Relaxed structures from a DFT study of interstitial H near the interface of HfO2/SiO2 on Si(110)

They can include metastable forms and reference structures, such as a clean host or a free molecule. Learned potentials proposed many of the starting structures, and made any amorphous part.

A periodic cell (H9Hf68O260Si244, charge -1), relaxed in HSE06:
581
Lattice="10.8885 11.549 0 -10.8885 11.549 0 -0.6497 0.8591 35.8661" pbc="T T T"
Si 2.378 5.856 0.182
Si 2.535 9.87 0.213
Si 2.371 17.428 0.194
Si -2.886 5.995 0.303
Si 1.161 7.915 0.31
Si -4.221 7.951 0.307
Si 6.689 7.985 0.271
Si -8.368 9.881 0.257
Si -4.131 15.514 0.35
Si -2.881 17.566 0.261
Si 1.148 19.484 0.34
Si -3.055 10.01 0.431
Si 7.885 10.047 0.351
Si 6.742 15.515 0.381
Si 1.199 11.77 0.533
Si 6.481 11.936 0.538
Si -2.813 13.582 0.524
Si -8.32 13.694 0.491
Si 2.558 13.686 0.45
Si 1.09 15.503 0.537
Si 1.089 3.947 0.561
Si -9.677 11.786 0.58
Si -4.432 11.929 0.566
Si 8.088 13.604 0.552
Si 3.911 5.965 2.086
Si 3.89 17.512 2.108
Si -5.62 7.898 2.219
Si 5.28 7.916 2.187
Si -7.025 9.799 2.233
Si 3.857 9.805 2.212
Si -1.567 5.984 2.29
Si -0.179 7.919 2.284
Si -1.581 9.847 2.312
Si -5.544 15.624 2.276
Si 5.319 15.617 2.289
Si -1.566 17.53 2.262
Si -0.189 19.473 2.3
Si -1.583 21.406 2.282
Si -1.471 2.105 2.448
Si -0.134 11.714 2.447
Si -5.746 11.758 2.435
Si 5.152 11.757 2.406
Si -1.462 13.642 2.415
Si -6.975 13.739 2.396
Si 3.896 13.725 2.372
Si -0.21 15.605 2.446
Si -0.149 0.176 2.463
Si -0.213 4.061 2.466
Si 2.577 5.989 4.117
Si 2.562 17.534 4.131
Si -2.902 5.996 4.218
Si -4.292 7.892 4.181
Si 1.173 7.892 4.209
Si 6.597 7.895 4.16
Si -8.344 9.794 4.205
Si -2.915 9.806 4.242
Si 2.55 9.795 4.194
Si 7.969 9.812 4.217
Si 6.614 11.737 4.245
Si -4.24 15.622 4.226
Si 6.634 15.623 4.235
Si -2.897 17.548 4.199
Si 1.166 19.441 4.222
Si 1.19 4.095 4.32
Si -9.659 11.737 4.309
Si -4.265 11.736 4.255
Si 1.227 11.732 4.305
Si -8.367 13.714 4.279
Si -2.917 13.668 4.254
Si 2.519 13.706 4.269
Si 7.957 13.671 4.274
Si 1.181 15.635 4.311
Si -1.548 5.987 6.143
Si 3.9 5.978 6.094
Si -5.631 7.889 6.11
Si -0.165 7.891 6.149
Si 5.264 7.89 6.096
Si -6.971 9.814 6.129
Si 3.918 9.812 6.121
Si -5.617 15.611 6.132
Si 5.264 15.612 6.14
Si -1.549 17.537 6.133
Si 3.892 17.526 6.103
Si -1.55 21.361 6.145
Si -1.541 2.13 6.184
Si -0.185 4.069 6.226
Si -1.546 9.808 6.161
Si -5.626 11.749 6.156
Si -0.186 11.741 6.16
Si 5.259 11.748 6.15
Si 10.702 11.743 6.162
Si -6.97 13.686 6.161
Si -1.541 13.676 6.177
Si 3.914 13.685 6.154
Si -0.188 15.615 6.221
Si -0.171 19.443 6.156
Si -2.918 5.983 8.044
Si -4.296 7.888 8.036
Si 6.594 7.889 8.026
Si -9.677 11.744 8.028
Si 1.211 11.743 8.024
Si -2.917 17.532 8.037
Si 1.195 4.05 8.141
Si 2.565 5.964 8.064
Si 1.215 7.902 8.056
Si -8.321 9.823 8.065
Si -2.931 9.807 8.073
Si 2.568 9.822 8.058
Si 7.957 9.81 8.063
Si -4.272 11.752 8.07
Si 6.614 11.753 8.066
Si -8.33 13.681 8.076
Si -2.905 13.678 8.104
Si 2.556 13.681 8.071
Si 7.983 13.679 8.108
Si -4.267 15.6 8.058
Si 1.191 15.598 8.138
Si 6.62 15.6 8.061
Si 2.559 17.513 8.07
Si 1.212 19.453 8.061
Si -1.487 5.995 9.9
Si 5.233 7.884 9.946
Si -0.206 11.727 9.861
Si -1.487 17.544 9.896
Si -0.204 23.277 9.865
Si -1.497 2.121 10.011
Si 3.901 5.93 10.028
Si -5.657 7.884 9.955
Si -0.152 7.915 9.961
Si -6.993 9.825 10.028
Si -1.549 9.815 9.975
Si 3.895 9.824 10.021
Si -5.637 11.752 9.98
Si 5.251 11.752 9.977
Si -7.01 13.685 10.024
Si -1.499 13.67 10.01
Si 3.877 13.685 10.018
Si -5.596 15.576 9.999
Si 5.291 15.575 10.001
Si 3.9 17.479 10.031
Si -0.153 19.466 9.963
Si -1.55 21.365 9.969
Si -0.175 4.07 10.069
Si -0.176 15.618 10.068
Si -9.777 11.728 11.747
Si 1.109 11.73 11.742
Si -2.814 5.996 11.787
Si -4.195 7.878 11.774
Si 6.693 7.875 11.767
Si 2.355 13.715 11.845
Si -4.044 15.571 11.792
Si 6.845 15.569 11.791
Si -2.81 17.546 11.786
Si 1.228 7.86 11.867
Si -2.867 9.824 11.935
Si 8.018 9.823 11.928
Si -4.234 11.766 11.851
Si 6.653 11.767 11.85
Si -8.532 13.714 11.852
Si 1.231 19.411 11.867
Si 2.533 5.936 11.984
Si -8.383 9.838 11.961
Si 2.501 9.838 11.952
Si -2.797 13.604 11.972
Si 8.094 13.603 11.972
Si 2.532 17.485 11.985
Si 1.018 4.067 12.12
Si 1.016 15.615 12.121
Si -5.524 15.648 13.516
Si 5.362 15.648 13.512
Si -5.749 11.977 13.602
Si 5.135 11.975 13.601
Si -7.058 13.89 13.595
Si 3.827 13.889 13.588
Si -5.511 8.006 13.672
Si 5.375 8.003 13.662
Si -6.804 9.915 13.733
Si 4.08 9.911 13.719
Si -0.143 11.714 13.689
Si -0.142 23.253 13.693
Si -1.624 5.988 13.789
Si 4.064 6.002 13.793
Si -0.096 7.776 13.77
Si -1.408 9.688 13.831
Si -1.618 17.54 13.79
Si 4.065 17.554 13.791
Si -0.09 19.328 13.77
Si -1.413 21.23 13.824
Si -1.674 1.894 14.095
Si -0.456 3.987 14.135
Si -1.682 13.444 14.101
Si -0.461 15.534 14.138
O -9.667 11.846 14.661
O 1.222 11.879 14.652
H -2.614 6.197 14.881
O 6.344 8.341 14.941
H -5.031 12.215 14.855
H 5.845 12.207 14.859
H -2.609 17.751 14.882
O -4.54 8.346 14.95
O -7.594 14.333 15.122
O 3.288 14.334 15.113
O 0.813 7.782 15.171
O -5.254 15.505 15.18
O 5.63 15.503 15.175
O 0.821 19.355 15.168
O 3.513 5.473 15.284
O -2.146 9.332 15.267
O 3.828 9.672 15.339
O 3.51 17.022 15.28
O -2.144 20.863 15.26
O -7.043 9.686 15.356
O -2.646 13.02 15.392
O 8.24 13.018 15.377
O 0.24 4.226 15.635
O 0.227 15.769 15.643
Si -6.772 15.58 15.841
Si 4.111 15.579 15.833
Si -3.619 9.231 15.933
Si 7.27 9.219 15.925
O -4.034 10.793 16.116
O 6.861 10.783 16.102
Si -9.635 11.526 16.233
Si 1.256 11.53 16.217
O 0.433 10.145 16.328
O 0.423 21.696 16.38
Si 0.905 8.615 16.543
Si -3.258 12.132 16.632
Si 7.635 12.125 16.615
Si 0.91 20.163 16.555
Si -7.451 9.887 16.885
Si 3.43 9.881 16.869
O -8.189 11.33 16.91
O 2.701 11.329 16.894
O -10.354 12.702 17.005
O 0.522 12.68 17.013
Si -0.125 4.503 17.175
O 2.396 8.661 17.167
Si -0.143 16.031 17.185
O 2.405 20.211 17.17
O -1.485 5.377 17.333
O -3.703 8.485 17.343
O 7.182 8.471 17.334
O -6.822 15.465 17.426
O 4.06 15.462 17.417
O -1.499 16.908 17.351
O -4.332 12.972 17.53
O 6.556 12.959 17.51
O -2.081 11.653 17.634
O 8.821 11.652 17.609
O -0.076 8.049 17.662
O -0.06 19.559 17.663
O -0.437 3.168 18.021
O 1.061 5.275 17.958
O -0.466 14.692 18.019
O 1.045 16.788 17.977
O -6.372 9.893 18.087
O 4.515 9.883 18.064
Si 0.516 1.936 18.394
Si 0.497 13.468 18.397
O -3.824 5.895 18.625
O -3.829 17.436 18.643
Si -2.236 5.76 18.689
Si -2.242 17.294 18.711
O -8.919 13.868 19.001
O 1.951 13.86 18.998
Si -4.347 13.359 19.114
Si 6.549 13.357 19.09
O -1.893 7.331 19.152
Hf -4.021 7.94 19.183
Si -0.399 8.013 19.223
O -1.894 18.87 19.154
Hf -4.017 19.488 19.178
Si -0.394 19.538 19.223
O -3.561 14.725 19.346
O 7.322 14.734 19.301
Hf 3.678 15.261 19.34
Hf -7.205 15.266 19.351
Hf -1.749 11.14 19.497
Hf 9.172 11.132 19.466
O -0.063 1.012 19.625
Si 1.271 5.555 19.563
Si 4.247 9.466 19.63
O -0.083 12.556 19.637
Si 1.25 17.069 19.582
O -6.094 7.904 19.676
O 4.79 7.89 19.654
Si -6.648 9.474 19.652
O 5.044 13.6 19.735
O 2.853 5.566 19.793
O 7.768 9.633 19.825
O -5.851 13.61 19.756
O 2.833 17.092 19.805
O -3.152 9.633 19.857
O 7.321 12.178 19.94
O -0.474 20.979 19.949
O 0.616 7 19.95
O -0.497 9.446 19.962
O -3.598 12.17 19.968
O 0.6 18.516 19.964
O -1.878 4.991 20.065
O -8.132 9.796 20.139
O 2.772 9.803 20.133
O -1.881 16.536 20.093
O 0.593 4.393 20.444
O 0.577 15.904 20.466
O -5.848 16.336 20.517
O 5.035 16.342 20.494
Hf -3.875 4.558 20.7
O -5.628 10.134 20.712
O 5.301 10.113 20.661
Hf -3.873 16.102 20.741
O -4.159 6.72 21.005
O -4.161 18.277 21.012
Hf -9.234 12.997 21.07
Hf 1.636 13.002 21.07
O -7.859 14.495 21.131
O 3.033 14.484 21.114
Hf 4.526 6.651 21.434
Hf 6.965 10.758 21.549
O -1.839 11.293 21.535
O 9.082 11.281 21.499
Hf 4.525 18.191 21.455
Hf -3.954 10.759 21.595
O -7.673 12.026 21.793
O 3.201 12.023 21.789
Hf -0.761 4.698 21.9
Hf -0.765 16.206 21.934
O 3.114 7.965 22.01
O -10.127 11.186 21.981
O 0.745 11.192 21.99
Hf 4.626 13.644 21.966
Hf -6.27 13.657 22
O 6.425 14.61 22.022
O 3.118 19.509 22.028
O -1.308 7.441 22.097
Hf 2.52 9.994 22.147
O -4.468 14.612 22.076
O -1.3 18.998 22.106
Hf -0.871 9.439 22.24
Hf -8.363 9.988 22.155
Hf -0.852 20.983 22.225
O -2.788 5.025 22.505
O -2.782 16.588 22.528
O -3.063 20.752 22.535
O -3.077 9.196 22.554
O -5.19 12.009 22.637
O 5.699 11.982 22.568
O -1.369 2.906 22.65
O -1.424 14.428 22.714
O 1.067 2.135 22.827
O 3.436 5.582 22.798
Hf -3.124 7.126 22.809
O 1.033 13.707 22.808
O 3.448 17.129 22.829
Hf -3.116 18.682 22.809
O 0.979 8.786 22.946
O 0.568 5.551 22.973
O 0.556 17.097 22.98
O 0.988 20.33 22.959
O -5.244 7.409 23.1
O 5.641 7.4 23.109
Hf -0.709 0.881 23.229
Hf -0.717 12.43 23.259
Hf 1.817 6.982 23.45
Hf 1.821 18.519 23.477
O 3.854 9.993 23.734
O 3.793 14.434 23.691
O -7.107 14.451 23.729
Hf 7.641 14.492 23.695
O -7.053 10.024 23.759
O 8.293 12.567 23.832
Hf -3.286 14.45 23.778
O -1.092 10.483 23.898
O -1.09 22.041 23.878
O -2.605 12.539 23.958
O 6.022 16.252 24.438
Hf 5.057 11.668 24.525
O -4.887 16.233 24.465
Hf -6.851 16.405 24.55
Hf -5.97 8.486 24.642
Hf 4.927 8.487 24.643
O 6.351 10.102 24.608
Hf -5.88 11.666 24.595
Hf 4.053 16.324 24.56
O -2.516 6.74 24.743
O -4.553 10.136 24.663
O 6.134 13.41 24.7
Hf 1.953 13.828 24.739
Hf -8.952 13.852 24.746
O 3.374 7.116 24.826
O -4.813 13.418 24.818
O -2.542 18.306 24.761
O 3.361 18.701 24.848
O -10.678 12.704 25.014
O 0.249 12.685 25.004
O 3.2 12.275 25.148
O 2.089 15.821 25.247
O 2.12 4.287 25.286
O 0.728 6.815 25.347
O -7.734 12.328 25.263
Hf 8.306 10.518 25.436
O 0.696 18.339 25.372
Hf -2.55 10.591 25.49
O -2.882 3.543 25.598
O -2.922 15.071 25.668
Hf -3.712 5.459 26.015
O -4.997 7.09 26.01
O -1.171 9.213 26.036
Hf -3.707 17 26.023
O -4.997 18.633 26.019
O -1.132 20.777 26.011
Hf -1.052 7.338 26.111
Hf -1.065 18.889 26.132
O 8.87 12.05 26.473
O -6.381 9.218 26.591
O 4.566 9.25 26.622
O 5.371 11.814 26.593
O -1.874 12.049 26.55
Hf 6.51 13.914 26.648
O 3.907 16.944 26.627
O 3.91 5.438 26.674
O -5.628 11.817 26.66
Hf 1.776 5.711 26.823
O 1.687 13.576 26.843
Hf -4.447 13.914 26.766
O 4.491 14.227 26.772
Hf 1.762 17.191 26.817
O -9.277 13.603 26.884
O 7.384 9.814 27.078
O -3.506 9.922 27.137
Hf -10.993 12.081 27.054
Hf 0.04 12.123 27.107
O -6.478 14.123 27.223
O -2.263 6.157 27.321
Hf 3.392 12.364 27.272
O -2.254 17.651 27.319
O -9.177 10.856 27.396
O 1.803 10.854 27.362
Hf -7.634 12.351 27.415
O -4.658 15.847 27.407
O 6.293 15.834 27.391
Hf -6.442 7.287 27.46
Hf 4.505 7.359 27.49
O 0.168 4.68 27.568
O 2.499 7.569 27.61
O 2.434 19.098 27.61
O 0.21 16.227 27.676
Hf -5.198 10.181 27.919
O -0.047 7.404 27.957
Hf 5.763 10.229 27.971
O -0.142 18.99 27.996
Hf 1.164 9.068 28.269
Hf 1.102 20.592 28.273
Hf 4.421 15.595 28.353
Hf -6.48 15.754 28.436
O -0.421 1.78 28.474
O 2.471 4.573 28.486
O -0.42 10.473 28.532
O -4.018 13.268 28.544
O 6.637 13.325 28.532
O 2.526 16.206 28.509
O -0.554 22.015 28.487
O -0.147 13.291 28.621
Hf 1.051 3.06 28.688
O 3.194 13.695 28.82
O -5.543 8.464 28.91
Hf 1.274 14.62 28.916
Hf -1.096 5.688 28.977
O 5.399 8.514 28.977
O -6.6 11.426 29.018
O 4.251 11.44 28.976
Hf -1.081 17.209 29.009
O 4.905 17.542 29.005
O -5.967 17.622 29.056
O -8.252 13.379 29.263
O 7.915 11.383 29.53
O -2.604 4.646 29.741
O -2.752 11.398 29.682
O -2.652 16.236 29.751
Si -1.525 22.224 29.78
Si -1.316 10.698 29.876
Si 7.174 12.781 29.945
Si -3.54 12.769 29.994
O 0.209 4.341 30.136
O 1.759 8.951 30.08
O 1.699 20.522 30.09
O 0.17 15.854 30.236
O -6.234 14.847 30.337
O 4.772 14.918 30.337
O -1.945 20.785 30.291
O -1.681 9.25 30.399
Hf 4.005 12.815 30.539
O -1.139 6.803 30.606
Hf -5.531 7.176 30.595
Hf -6.778 12.69 30.587
O 8.245 13.764 30.627
O -1.136 18.394 30.607
Hf 5.351 7.214 30.678
O -2.565 13.825 30.708
H 2.099 14.024 30.675
O -0.405 11.525 30.915
O -4.849 12.47 30.891
O 5.925 12.493 30.915
O -0.648 23.042 30.856
O -3.666 7.562 30.982
Si -2.727 3.768 31.08
Si -2.748 15.385 31.11
Si -2.118 7.933 31.189
O -3.683 19.014 31.166
Si -2.143 19.485 31.204
O -6.903 8.377 31.305
O 3.986 8.39 31.41
Si 2.393 8.485 31.508
Si 2.404 20.03 31.478
O 0.398 2.288 31.625
Si 0.054 3.879 31.697
Si -5.747 15.612 31.733
Si 5.216 15.644 31.742
O -6.151 17.146 31.724
Si -0.017 15.479 31.822
O 4.835 17.185 31.769
O 1.779 7.042 31.923
O -4.15 15.521 31.892
O 6.817 15.538 31.933
O 1.795 18.598 31.923
O 0.194 13.908 32.021
O -1.489 4.073 32.105
O -7.621 11.811 32.127
O 3.22 11.795 32.071
Si -11.181 12.433 32.099
O -1.572 15.799 32.161
Si -0.296 12.406 32.25
O 1.1 4.643 32.664
O 1.987 9.51 32.672
O -1.844 19.962 32.727
O 2.055 21.051 32.67
O -1.935 8.291 32.759
O -6.481 14.652 32.842
O 4.455 14.686 32.837
O 1.056 16.253 32.751
O 9.248 12.694 32.948
O -10.091 11.719 33.033
O -1.741 12.432 32.977
Si -8.636 11.034 33.116
Si 2.263 11.038 33.119
Si 1.272 6.183 33.178
O 0.811 11.731 33.201
Si 1.283 17.789 33.208
O -0.199 6.596 33.676
O -0.168 18.255 33.718
Si -1.329 7.656 34.084
Si -1.319 19.3 34.079
O 2.249 6.398 34.48
Si -2.012 12.617 34.542
Si 8.957 12.718 34.523
Si -6.554 14.609 34.467
Si 4.353 14.626 34.452
O 2.273 18.009 34.499
O 2.764 10.939 34.685
O -8.203 10.984 34.693
O -2.505 18.509 34.846
O -2.484 6.881 34.91
H 5.14 8.819 34.945
O 8.169 11.354 34.926
O -2.827 13.974 34.921
O 2.81 14.626 34.934
H -5.765 8.801 34.978
O -0.646 8.811 34.992
O -2.768 11.261 35.002
O -5.885 13.242 35.04
O 5.032 13.261 35.02
O 8.154 14.057 34.972
O -8.094 14.628 34.955
O -5.789 15.957 34.968
O 5.1 15.972 34.987
O -0.672 20.437 35.035
O -0.497 1.25 35.224
H -0.508 4.622 35.294
O -0.591 12.798 35.254
H -0.525 16.203 35.281
